Relaxed surfaces of Nd7S3SeTeB8C8 (Aea2)

Miller indices refer to the conventional cell with roughly a = 5.4 Å, b = 5.4 Å, c = 57.7 Å. A slab's termination, or an adsorbate's site, needn't be the most stable one. Unless it was free, the lattice is the bulk crystal's, which may come from another functional.

A (001) slab (32 B, 32 C, 28 Nd, 12 S, 4 Se and 4 Te atoms), relaxed in r2SCAN+rVV10 with the first 76 atoms held:
112
Lattice="5.4172 0 0 0 10.8341 0 0 0 41.5627" pbc="T T F"
Nd 2.709 0 12.945
Nd 0 2.709 12.945
Nd 2.709 5.417 12.945
Nd 0 8.126 12.945
B 4.671 0.746 14.793
C 0.87 0.87 14.776
C 3.579 1.839 14.776
B 1.962 1.962 14.793
B 3.455 3.455 14.793
C 1.838 3.578 14.776
C 4.547 4.547 14.776
B 0.746 4.671 14.793
B 4.671 6.163 14.793
C 0.87 6.287 14.776
C 3.579 7.256 14.776
B 1.962 7.379 14.793
B 3.455 8.872 14.793
C 1.838 8.996 14.776
C 4.547 9.964 14.776
B 0.746 10.088 14.793
Nd 2.709 0 16.948
Nd 0 2.709 16.948
Nd 2.709 5.417 16.948
Nd 0 8.126 16.948
S 0 0 17.848
S 2.709 2.709 17.848
S 0 5.417 17.848
S 2.709 8.126 17.848
S 2.709 0 19.907
S 0 2.709 19.907
S 2.709 5.417 19.907
S 0 8.126 19.907
Nd 0 0 20.807
Nd 2.709 2.709 20.807
Nd 0 5.417 20.807
Nd 2.709 8.126 20.807
B 3.455 0.746 22.961
C 1.838 0.87 22.976
C 4.547 1.839 22.976
B 0.746 1.962 22.961
B 4.671 3.455 22.961
C 0.87 3.578 22.976
C 3.579 4.547 22.976
B 1.962 4.671 22.961
B 3.455 6.163 22.961
C 1.838 6.287 22.976
C 4.547 7.256 22.976
B 0.746 7.379 22.961
B 4.671 8.872 22.961
C 0.87 8.996 22.976
C 3.579 9.964 22.976
B 1.962 10.088 22.961
Nd 0 0 24.805
Nd 2.709 2.709 24.805
Nd 0 5.417 24.805
Nd 2.709 8.126 24.805
B 3.453 0.744 26.739
C 1.838 0.871 26.749
C 4.547 1.838 26.749
B 0.744 1.964 26.739
B 4.673 3.453 26.739
C 0.871 3.579 26.749
C 3.579 4.546 26.749
B 1.964 4.673 26.739
B 3.453 6.161 26.739
C 1.838 6.288 26.749
C 4.547 7.255 26.749
B 0.744 7.381 26.739
B 4.673 8.87 26.739
C 0.871 8.996 26.749
C 3.579 9.964 26.749
B 1.964 10.09 26.739
Nd 0 0 28.686
Nd 2.709 2.709 28.686
Nd 0 5.417 28.686
Nd 2.709 8.126 28.686
Se 0 0 7.76
Se 2.709 2.709 7.76
Se 0 5.417 7.76
Se 2.709 8.126 7.76
Nd 2.709 0 8.94
Nd 0 2.709 8.94
Nd 2.709 5.417 8.94
Nd 0 8.126 8.94
B 4.67 0.748 11.049
B 1.961 1.961 11.049
B 3.456 3.456 11.049
B 0.748 4.669 11.049
B 4.67 6.165 11.049
B 1.961 7.378 11.049
B 3.456 8.873 11.049
B 0.748 10.086 11.049
C 0.872 0.872 11.057
C 3.58 1.837 11.057
C 1.837 3.58 11.057
C 4.546 4.545 11.057
C 0.872 6.289 11.057
C 3.58 7.254 11.057
C 1.837 8.997 11.057
C 4.546 9.962 11.057
Te 2.709 0 30.403
Te 0 2.709 30.403
Te 2.709 5.417 30.403
Te 0 8.126 30.403
Nd 4.063 1.355 32.994
Nd 1.354 4.062 32.994
Nd 4.063 6.772 32.994
Nd 1.354 9.479 32.994
S 1.354 1.354 33.801
S 4.063 4.063 33.801
S 1.354 6.771 33.801
S 4.063 9.48 33.801

A (015) slab (48 B, 48 C, 42 Nd, 18 S, 6 Se and 6 Te atoms), relaxed in r2SCAN+rVV10 with the first 70 atoms held:
168
Lattice="5.4172 0 0 0 31.8094 0 0 0 29.9472" pbc="T T F"
Nd 2.709 4.249 12.017
C 4.546 2.055 12.087
Nd 0 23.068 12.142
B 0.745 2.105 12.203
C 3.579 20.735 12.279
B 1.962 20.801 12.384
Nd 2.709 9.24 12.662
B 3.455 29.981 12.708
S 0 9.003 12.773
C 1.838 30.048 12.813
B 4.673 16.864 12.89
Nd 0 27.713 12.95
Nd 2.709 14.785 13.046
C 0.871 16.909 13.009
S 2.709 26.899 13.333
B 4.673 2.739 13.55
Nd 2.709 0.678 13.697
C 0.871 2.797 13.662
Te 0 13.289 13.75
B 3.455 21.436 13.735
C 4.547 30.461 13.689
Nd 0 19.45 13.844
B 0.746 30.499 13.808
Se 2.709 6.523 13.94
C 3.579 17.321 13.884
C 1.838 21.475 13.853
B 1.964 17.384 13.994
S 0 25.035 14.21
C 3.579 3.208 14.537
Nd 0 5.402 14.467
Nd 2.709 24.221 14.593
B 1.964 3.258 14.653
C 4.547 21.888 14.729
B 0.746 21.954 14.835
Nd 0 10.393 15.112
S 2.709 10.156 15.224
B 4.671 31.134 15.158
B 3.453 18.017 15.341
C 0.87 31.201 15.263
Nd 2.709 28.866 15.401
Nd 0 15.938 15.497
C 1.838 18.062 15.46
S 0 28.052 15.784
B 3.453 3.892 16.001
Nd 0 1.831 16.148
C 1.838 3.95 16.113
C 3.579 31.614 16.14
Te 2.709 14.442 16.201
B 4.671 22.59 16.185
C 4.547 18.474 16.335
Nd 2.709 20.603 16.295
C 0.87 22.628 16.304
B 1.962 31.652 16.259
Se 0 7.677 16.391
B 0.744 18.537 16.445
S 2.709 26.188 16.661
Nd 2.709 6.555 16.918
C 4.546 4.362 16.988
Nd 0 25.375 17.044
B 0.745 4.411 17.104
C 3.579 23.041 17.18
B 1.962 23.107 17.286
B 3.455 0.478 17.609
Nd 2.709 11.547 17.563
C 1.838 0.545 17.714
S 0 11.309 17.675
B 4.673 19.17 17.792
Nd 2.709 17.091 17.948
C 0.871 19.215 17.91
Nd 0 30.019 17.852
S 0.003 6.889 7.492
Nd 2.71 6.57 7.85
Te 5.263 11.059 8.123
Nd 2.49 12.694 8.096
C 0.828 14.743 8.229
B 4.834 14.822 8.238
S 2.814 24.549 8.197
Nd 0.123 25.35 8.227
C 1.851 27.736 8.17
B 3.254 27.777 8.164
C 4.512 28.102 8.824
Se 2.716 4.01 8.898
Nd 2.561 30.205 8.908
C 0.773 0.532 8.95
B 4.781 0.539 8.958
C 3.59 14.934 9.029
B 0.662 28.198 8.951
B 1.993 15.097 9.143
Nd 0.164 17.211 9.082
C 1.929 19.276 9.105
B 3.336 19.338 9.14
S 0.046 22.716 9.225
Nd 0.016 3.006 9.61
Nd 2.726 21.992 9.637
C 3.544 0.815 9.698
B 1.966 0.936 9.797
C 4.586 19.537 9.875
Nd 5.413 8.31 9.965
B 0.75 19.709 9.968
S 2.704 7.949 10.144
B 4.621 28.824 10.279
C 0.793 28.915 10.401
B 3.481 15.674 10.467
Nd 2.738 26.537 10.527
Nd 5.399 13.627 10.553
C 1.879 15.748 10.594
S 0.031 25.72 10.906
B 3.441 1.539 11.145
Te 2.681 12.012 11.118
C 3.522 29.314 11.23
C 1.85 1.628 11.252
B 4.684 20.274 11.319
Nd 0.001 31.331 11.298
Se 0 5.443 11.409
C 4.588 16.216 11.397
C 0.857 20.35 11.431
B 1.917 29.349 11.372
B 0.768 16.269 11.536
Nd 2.71 18.309 11.464
S 2.72 23.859 11.734
S 2.698 29.233 18.26
B 4.629 5.023 18.449
Nd 2.707 2.976 18.534
C 4.56 0.938 18.562
C 0.81 5.085 18.588
B 3.502 23.739 18.622
B 0.733 1.012 18.674
Te 5.415 15.551 18.712
C 3.565 19.651 18.739
Nd 0.001 21.747 18.687
Se 2.739 8.844 18.783
C 1.898 23.776 18.763
B 1.973 19.738 18.852
S 5.387 27.371 19.086
Nd 0.03 7.731 19.326
C 3.505 5.502 19.403
B 1.913 5.58 19.534
Nd 2.679 26.553 19.465
C 4.626 24.174 19.59
B 0.799 24.263 19.714
B 4.668 1.594 20.024
C 0.83 1.767 20.116
Nd 0.04 12.569 20.119
B 3.449 20.341 20.201
C 1.873 20.483 20.297
S 2.759 12.155 20.368
Nd 2.692 31.102 20.361
Nd 5.407 18.253 20.503
B 3.379 6.197 20.839
S 5.372 30.378 20.765
B 2.079 1.957 20.857
C 3.488 2.023 20.889
Nd 5.233 4.111 20.922
C 1.805 6.359 20.962
B 0.633 20.766 21.024
C 4.64 20.776 21.037
B 4.757 24.895 21.039
Nd 2.864 22.88 21.095
C 0.906 24.991 21.167
Te 2.697 16.948 21.279
Nd 2.872 8.888 21.597
Se 0.132 9.956 21.594
B 0.545 6.568 21.681
C 4.557 6.654 21.662
B 2.165 25.316 21.826
C 3.569 25.363 21.818
Nd 5.292 27.737 21.767
S 2.602 28.546 21.793

A (013) slab (32 B, 32 C, 28 Nd, 12 S, 4 Se and 4 Te atoms), relaxed in r2SCAN+rVV10 with the first 45 atoms held:
112
Lattice="5.4172 0 0 0 29.9075 0 0 0 26.8655" pbc="T T F"
Nd 0 10.574 11.421
B 3.453 12.651 11.608
C 4.547 16.569 11.639
S 0 19.759 11.643
C 1.838 12.675 11.733
B 0.746 16.617 11.754
Te 2.709 8.983 11.87
Nd 2.709 18.893 11.887
C 4.547 25.196 12.018
B 0.746 25.214 12.141
Nd 2.709 27.195 12.358
B 4.673 29.252 12.551
Nd 2.709 5.903 12.74
C 4.547 12.938 12.664
C 0.871 29.29 12.671
S 0 5.65 12.811
B 0.744 12.982 12.782
Nd 2.709 15.045 12.973
B 4.671 17.023 13.191
C 0.87 17.042 13.314
Nd 2.709 23.343 13.445
Se 2.709 3.014 13.556
B 4.671 25.62 13.578
C 3.579 29.553 13.602
S 0 22.477 13.69
C 0.87 25.669 13.692
B 1.964 29.583 13.724
Nd 0 1.821 13.892
Nd 2.709 11.31 14.028
B 4.673 13.387 14.215
C 3.579 17.305 14.246
S 2.709 20.495 14.249
C 0.871 13.411 14.339
B 1.962 17.353 14.361
Te 0 9.719 14.477
Nd 0 19.629 14.494
C 3.579 25.932 14.625
B 1.962 25.95 14.748
Nd 0 27.931 14.964
B 3.453 0.08 15.157
C 1.838 0.119 15.278
Nd 0 6.639 15.346
C 3.579 13.674 15.27
S 2.709 6.386 15.418
B 1.964 13.718 15.389
Nd 2.539 13.539 7.994
C 0.758 15.688 8.288
B 4.773 15.691 8.312
S 5.312 21 8.251
Nd 2.585 21.775 8.402
C 0.817 24.166 8.715
B 4.832 24.203 8.723
Te 5.361 8.209 8.79
Nd 2.63 9.888 8.86
B 4.731 11.973 9.004
S 2.666 19.014 8.951
C 0.846 11.925 9.134
C 3.519 15.722 9.078
B 1.948 15.912 9.196
Nd 5.402 18.248 9.26
C 3.576 24.419 9.431
B 2.008 24.488 9.557
Nd 0.109 26.479 9.854
S 2.698 4.901 10.08
Nd 5.409 5.14 10.135
C 3.596 12.207 10.065
B 1.935 12.253 10.202
C 1.935 28.604 10.225
B 3.341 28.625 10.241
Nd 5.41 14.252 10.418
B 3.443 16.265 10.619
C 1.852 16.319 10.745
Se 5.396 2.258 10.825
Nd 5.381 22.591 10.855
B 3.46 24.877 10.986
C 4.583 28.769 11.007
S 2.675 21.717 11.103
C 1.867 24.947 11.109
B 0.743 28.87 11.122
Nd 2.671 1.107 11.243
Nd 5.403 15.741 15.635
B 3.431 17.786 15.79
C 1.854 17.877 15.907
Se 5.373 3.769 16.099
Nd 0.007 23.983 16.088
C 4.573 0.389 16.183
B 3.456 26.32 16.179
B 0.751 0.439 16.313
C 1.873 26.46 16.294
S 2.748 23.207 16.355
Nd 2.66 2.603 16.46
B 0.6 18.116 16.615
C 4.612 18.159 16.623
Nd 0.046 11.992 16.743
C 1.895 14.103 16.945
B 3.447 14.067 16.874
Nd 2.837 20.432 16.958
S 0.104 21.265 17.087
B 0.626 26.529 17.065
C 4.635 26.603 17.101
Te 2.73 10.364 17.443
Nd 2.85 28.679 17.454
C 4.704 14.223 17.648
B 4.711 0.84 17.717
B 0.677 14.3 17.715
C 0.869 0.964 17.851
Nd 2.665 7.226 18.016
S 5.359 6.688 18.238
B 2.127 1.076 18.593
C 3.53 1.155 18.591
Nd 5.247 3.437 18.889
Se 2.563 4.413 19.112

A (120) slab (80 B, 80 C, 70 Nd, 30 S, 10 Se and 10 Te atoms), relaxed in r2SCAN+rVV10 with the first 92 atoms held:
280
Lattice="12.1132 0 0 6.0566 28.7825 0 0 0 27.4229" pbc="T T F"
C 6.013 6.24 11.783
C 6.013 10.002 11.783
C 12.069 18.202 11.783
C 12.07 21.975 11.783
B 7.48 6.244 12.272
B 7.478 10.018 12.271
B 13.534 18.187 12.271
B 13.537 21.965 12.272
B 4.512 6.244 12.393
B 4.511 10.018 12.395
B 10.568 18.187 12.395
B 10.569 21.965 12.393
S 2.423 0.246 12.605
Se 8.479 2.986 12.605
Nd 2.423 4.225 12.605
Nd 2.423 8.171 12.605
Nd 14.536 12.174 12.605
S 8.479 13.073 12.605
S 14.536 15.133 12.605
Nd 8.479 16.032 12.605
Nd 8.479 20.031 12.605
Nd 8.479 23.912 12.605
Te 14.536 25.565 12.605
Nd 14.536 28.766 12.605
B 12.446 6.244 12.817
B 12.447 10.018 12.815
B 6.39 18.187 12.815
B 6.389 21.965 12.818
B 9.478 6.244 12.938
B 9.48 10.018 12.939
B 15.537 18.187 12.939
B 15.534 21.965 12.938
C 10.945 6.24 13.427
C 10.946 10.002 13.428
C 4.889 18.202 13.427
C 4.888 21.975 13.427
S 6.056 0.246 13.816
Se 12.113 2.986 13.816
Nd 6.056 4.225 13.816
C 8.09 6.24 13.773
Nd 6.056 8.171 13.816
C 8.09 10.002 13.772
Nd 6.056 12.174 13.816
S 12.113 13.073 13.816
S 6.056 15.133 13.816
Nd 12.113 16.032 13.816
C 14.146 18.202 13.772
Nd 12.113 20.031 13.816
C 14.146 21.975 13.773
Nd 12.113 23.912 13.816
Te 6.056 25.565 13.816
Nd 6.056 28.766 13.816
C 4.023 6.24 13.86
C 4.023 10.002 13.86
C 10.08 18.202 13.86
C 10.08 21.975 13.86
C 13.281 6.24 14.206
C 13.28 10.002 14.205
C 7.224 18.202 14.205
C 7.224 21.975 14.206
B 2.635 6.244 14.695
B 2.633 10.018 14.694
B 8.689 18.187 14.694
B 8.692 21.965 14.695
B 11.78 6.244 14.815
B 11.779 10.018 14.818
B 5.723 18.187 14.818
B 5.724 21.965 14.815
S 9.69 0.246 15.028
Se 3.634 2.986 15.028
Nd 9.69 4.225 15.028
Nd 9.69 8.171 15.028
Nd 9.69 12.174 15.028
S 3.634 13.073 15.028
S 9.69 15.133 15.028
Nd 3.634 16.032 15.028
Nd 15.747 20.031 15.028
Nd 15.747 23.912 15.028
Te 9.69 25.565 15.028
Nd 9.69 28.766 15.028
B 7.601 6.244 15.24
B 7.601 10.018 15.238
B 13.658 18.187 15.238
B 13.657 21.965 15.24
B 4.633 6.244 15.361
B 4.635 10.018 15.362
B 10.692 18.187 15.362
B 10.689 21.965 15.361
C 6.099 6.24 15.85
C 12.156 21.975 15.85
C 6.1 10.002 15.85
C 12.157 18.202 15.85
Te 11.765 25.619 7.287
S 6.003 13.126 7.542
S 12.104 15.126 7.529
S 12.193 0.99 7.558
Se 5.835 2.932 7.558
Nd 5.939 0.03 7.672
Nd 6.002 23.572 7.825
Nd 12 12.498 7.918
Nd 5.853 15.845 7.908
Nd 12.065 3.732 7.969
Nd 12.344 8.089 7.99
Nd 5.979 19.87 7.953
B 3.925 18.016 8.186
B 16.05 21.928 8.173
B 13.117 21.967 8.443
B 7.003 6.348 8.477
B 9.773 7.201 8.541
B 9.782 9.016 8.544
B 7.038 9.98 8.498
B 13.116 18.142 8.467
Te 15.843 25.644 8.525
C 14.546 18.172 8.639
C 14.546 21.967 8.611
C 8.429 6.382 8.661
C 8.46 9.849 8.655
Nd 9.907 0.058 8.822
S 9.719 28.771 8.842
Se 9.595 2.984 8.906
C 5.634 6.282 8.948
S 9.681 13.11 8.908
C 7.679 22 8.946
Nd 9.769 23.768 8.861
Nd 3.741 4.392 8.973
C 1.628 6.254 8.977
Nd 3.708 8.215 9.02
C 13.741 9.792 9.017
C 5.676 10.054 8.969
Nd 3.809 12.184 8.996
S 3.598 15.051 8.991
Nd 9.86 16.028 9.007
C 11.749 18.156 8.961
C 7.662 18.379 9.018
Nd 9.687 19.955 9.002
C 11.758 22.001 8.954
C 10.862 6.316 9.388
C 10.874 9.876 9.378
C 4.813 18.18 9.514
C 4.82 21.944 9.501
Nd 13.368 24.203 9.845
B 12.35 6.21 9.852
B 12.348 9.951 9.862
B 6.313 18.18 9.918
B 6.328 21.926 9.892
Te 7.328 25.512 9.944
Nd 1.272 0.025 9.986
S 7.332 0.029 9.985
Nd 7.241 4.211 10.046
B 9.352 6.172 9.982
B 9.367 10.075 9.988
B 15.424 18.185 10.016
B 15.41 21.984 9.995
Nd 7.305 12.235 10.056
S 13.345 13.032 10.145
S 7.307 15.173 10.132
Nd 13.343 15.994 10.105
Se 1.31 2.967 10.244
Nd 13.343 20.067 10.241
Nd 7.305 8.142 10.315
B 5.176 6.287 10.427
B 5.192 10.008 10.427
B 11.255 18.182 10.415
B 11.259 21.975 10.409
B 2.2 6.239 10.496
B 2.211 9.999 10.501
B 8.27 18.206 10.505
B 8.271 21.951 10.471
C 3.666 6.265 11.007
C 3.678 9.99 11.004
C 9.74 18.201 10.995
C 9.738 21.96 10.982
Nd 4.867 0.006 11.329
Nd 16.962 23.949 11.31
Te 10.896 25.5 11.299
S 16.983 28.772 11.292
Se 4.837 3.003 11.357
Nd 10.857 4.285 11.394
C 12.941 6.179 11.356
Nd 10.862 8.13 11.423
C 12.941 10.04 11.358
Nd 10.876 12.139 11.421
S 4.874 13.054 11.379
S 10.915 15.125 11.376
Nd 4.834 16.044 11.43
C 6.91 18.184 11.386
Nd 4.852 20.056 11.428
C 6.912 21.972 11.368
C 14.916 21.983 11.447
C 8.872 6.22 11.456
C 8.88 10.02 11.455
C 14.915 18.182 11.46
C 3.247 6.222 16.177
C 3.252 9.999 16.164
C 9.308 18.197 16.16
C 9.307 22.001 16.188
Se 7.274 3.068 16.256
C 11.289 6.238 16.253
Nd 13.291 8.197 16.312
C 11.304 9.983 16.257
Nd 13.285 12.227 16.345
S 13.366 15.154 16.338
Nd 7.23 15.961 16.345
C 5.247 18.203 16.259
Nd 7.227 19.988 16.306
C 5.235 21.981 16.262
S 1.188 0.054 16.392
Nd 1.194 4.15 16.359
S 7.314 13.032 16.354
Nd 7.255 0.112 16.471
Nd 7.224 24.109 16.517
Te 13.339 25.556 16.487
C 8.425 6.246 16.592
C 8.438 9.983 16.594
C 14.495 18.2 16.592
C 14.484 21.951 16.597
B 9.884 6.238 17.067
B 9.912 9.981 17.062
B 3.856 18.175 17.059
B 15.946 21.916 17.067
B 6.944 6.203 17.209
B 6.955 10.008 17.227
B 13.011 18.166 17.225
B 12.997 21.926 17.221
Se 10.95 2.977 17.418
Nd 4.793 12.249 17.393
Nd 10.85 15.927 17.395
S 4.834 0.719 17.531
Nd 4.729 3.853 17.548
Nd 4.852 8.149 17.473
S 10.877 13.106 17.509
S 4.824 15.064 17.496
Nd 10.904 19.979 17.471
Nd 10.847 23.976 17.498
Nd 10.699 0.097 17.555
B 2.727 6.221 17.599
B 2.733 10 17.61
B 8.788 18.19 17.609
B 8.785 21.961 17.612
B 11.771 6.208 17.83
B 11.841 10.106 17.844
B 5.785 18.064 17.843
B 5.721 21.95 17.836
Te 16.94 25.652 17.791
C 13.267 6.203 18.22
C 13.344 10.238 18.2
C 7.288 17.946 18.199
C 7.209 21.988 18.241
C 10.355 6.166 18.544
C 10.395 10.011 18.535
C 4.335 18.117 18.533
Nd 8.727 4.31 18.606
C 6.369 5.95 18.613
Nd 8.704 11.886 18.588
Nd 14.759 16.246 18.582
C 16.424 21.936 18.558
Nd 2.591 0.11 18.69
Nd 8.803 8.159 18.695
C 6.45 10.149 18.678
C 12.514 18.015 18.681
Nd 14.832 19.925 18.695
C 12.437 22.045 18.653
Nd 14.772 23.609 18.728
S 8.473 0.88 18.82
Se 2.312 2.93 18.928
C 3.65 10.262 18.926
C 9.712 17.919 18.92
C 3.623 6.117 19.021
B 14.386 11.008 19.036
S 14.493 12.897 18.964
S 8.436 15.286 18.962
B 8.333 17.172 19.031
Te 8.811 25.759 19.004
B 5.062 6.028 19.135
B 5.079 10.229 19.104
B 11.141 17.932 19.108
C 9.688 21.971 19.054
B 2.188 6.079 19.221
B 8.254 22.006 19.24
B 11.134 21.986 19.205

A (104) slab (48 B, 48 C, 42 Nd, 18 S, 6 Se and 6 Te atoms), relaxed in r2SCAN+rVV10 with the first 75 atoms held:
168
Lattice="5.417 0 0 2.7085 30.7542 0 0 0 31.0084" pbc="T T F"
C 1.838 19.305 12.089
Se 5.417 29.732 12.189
C 1.838 2.33 12.52
Te 2.709 22.972 12.539
Nd 5.417 0.137 12.625
B 3.453 2.289 12.64
B 0.746 6.25 12.83
C 4.547 6.192 12.94
Nd 2.709 8.53 12.891
C 4.546 18.964 12.994
Nd 2.709 16.838 13.124
B 6.161 18.91 13.109
S 5.417 9.372 13.208
B 4.671 14.85 13.173
C 6.287 14.82 13.294
Nd 2.709 25.967 13.666
C 1.839 5.851 13.846
S 5.417 26.213 13.759
S 2.709 11.3 13.933
B 1.964 1.765 14.034
Nd 5.417 3.83 14.016
B 3.455 5.822 13.968
C 3.579 1.716 14.15
C 3.578 14.479 14.2
Nd 5.417 12.142 14.25
B 1.962 14.421 14.311
B 4.673 18.386 14.502
Nd 2.709 20.471 14.491
C 6.288 18.351 14.624
Se 2.709 28.777 14.724
C 0.871 1.375 15.055
Te 5.417 22.018 15.074
B 4.672 1.335 15.175
Nd 5.417 29.937 15.16
B 1.962 5.296 15.365
Nd 5.417 7.576 15.426
C 3.578 5.237 15.475
C 3.579 18.01 15.529
B 1.964 17.956 15.643
S 2.709 8.418 15.743
B 3.455 13.895 15.708
Nd 5.417 15.884 15.659
C 1.839 13.866 15.829
Nd 5.417 25.013 16.201
S 2.709 25.259 16.294
C 0.87 4.896 16.381
B 4.671 4.868 16.503
S 5.417 10.346 16.468
B 0.745 0.81 16.569
Nd 2.709 2.876 16.551
C 4.546 0.762 16.685
C 4.547 13.525 16.735
Nd 2.709 11.188 16.785
B 6.163 13.467 16.846
B 3.453 17.432 17.037
Nd 5.417 19.517 17.026
C 1.838 17.397 17.159
Se 5.417 27.823 17.259
C 1.838 0.421 17.59
Te 2.709 21.064 17.609
B 3.453 0.381 17.71
Nd 2.709 28.983 17.695
B 0.746 4.342 17.9
C 4.547 4.283 18.01
Nd 2.709 6.622 17.961
C 4.546 17.056 18.064
B 4.671 12.941 18.243
Nd 2.709 14.93 18.194
B 6.161 17.002 18.178
S 5.417 7.464 18.278
C 6.287 12.912 18.364
Nd 2.709 24.059 18.736
S 5.417 24.305 18.829
C 1.839 3.942 18.916
S 2.709 9.391 19.003
S 5.598 11.279 7.868
Nd 2.892 10.493 7.987
C 4.563 8.133 8.132
B 5.968 8.085 8.125
Nd 2.53 18.711 8.28
S 5.421 27.988 8.337
B 4.785 16.543 8.437
C 6.189 16.562 8.398
Nd 2.712 28.263 8.656
C 1.808 7.814 8.809
S 2.855 13.214 8.751
B 3.376 7.725 8.947
Nd 5.274 5.722 9.062
Nd 5.557 13.924 9.1
C 3.528 16.498 9.198
B 2.072 3.594 9.28
C 3.481 3.597 9.273
B 1.958 16.279 9.299
B 4.725 20.181 9.399
Nd 2.622 22.243 9.436
Te 5.351 23.924 9.438
Se 5.426 0.136 9.508
C 6.257 20.221 9.536
C 0.836 3.376 10.041
Nd 2.725 1.188 10.125
B 4.675 3.264 10.149
B 1.916 7.207 10.317
C 3.504 7.122 10.446
Nd 5.481 9.51 10.385
C 3.593 19.894 10.459
Nd 5.413 17.821 10.645
B 1.933 19.829 10.587
S 2.779 10.356 10.687
B 3.457 15.81 10.675
C 1.864 15.719 10.801
Nd 5.416 26.795 10.935
S 2.707 27.128 11.087
C 0.815 6.797 11.304
B 4.628 6.772 11.449
S 5.489 12.273 11.36
B 0.733 2.768 11.541
Nd 2.711 4.79 11.534
C 4.558 2.69 11.654
Nd 2.777 13.113 11.684
C 4.562 15.404 11.657
B 6.166 15.341 11.782
Nd 5.403 21.405 11.839
B 3.452 19.345 11.981
Nd 5.417 1.925 19.03
B 3.442 3.89 19.013
B 4.628 30.626 19.099
C 3.545 12.58 19.228
C 6.226 30.575 19.24
Nd 5.45 10.195 19.281
B 1.958 12.49 19.351
B 4.655 16.5 19.577
C 6.27 16.467 19.698
Nd 2.706 18.61 19.719
Se 2.741 26.853 19.725
C 3.503 30.228 20.088
Te 5.417 20.193 20.182
Nd 5.449 27.991 20.184
B 7.329 30.158 20.225
B 1.964 3.401 20.415
C 3.544 3.233 20.506
Nd 5.513 5.758 20.546
C 3.547 16.114 20.553
B 3.419 11.952 20.725
B 1.951 16.045 20.699
C 1.846 11.837 20.849
Nd 5.392 14.016 20.767
S 2.814 6.504 20.866
C 0.784 3.048 21.312
B 4.792 3.131 21.264
Nd 5.464 23.244 21.378
Nd 2.527 0.969 21.5
C 4.598 11.495 21.518
B 6.004 11.547 21.521
S 2.768 23.748 21.593
B 3.377 29.638 21.575
Nd 2.884 9.234 21.707
C 7.221 29.491 21.709
S 5.576 8.38 21.768
B 3.431 15.565 22.138
C 1.885 15.493 22.201
Nd 5.453 17.673 22.255
C 4.557 29.24 22.42
B 5.961 29.327 22.439
Nd 2.87 26.977 22.534
Se 5.551 25.955 22.639
C 4.69 15.332 22.89
Te 2.724 19.127 22.895
B 6.079 15.253 22.954
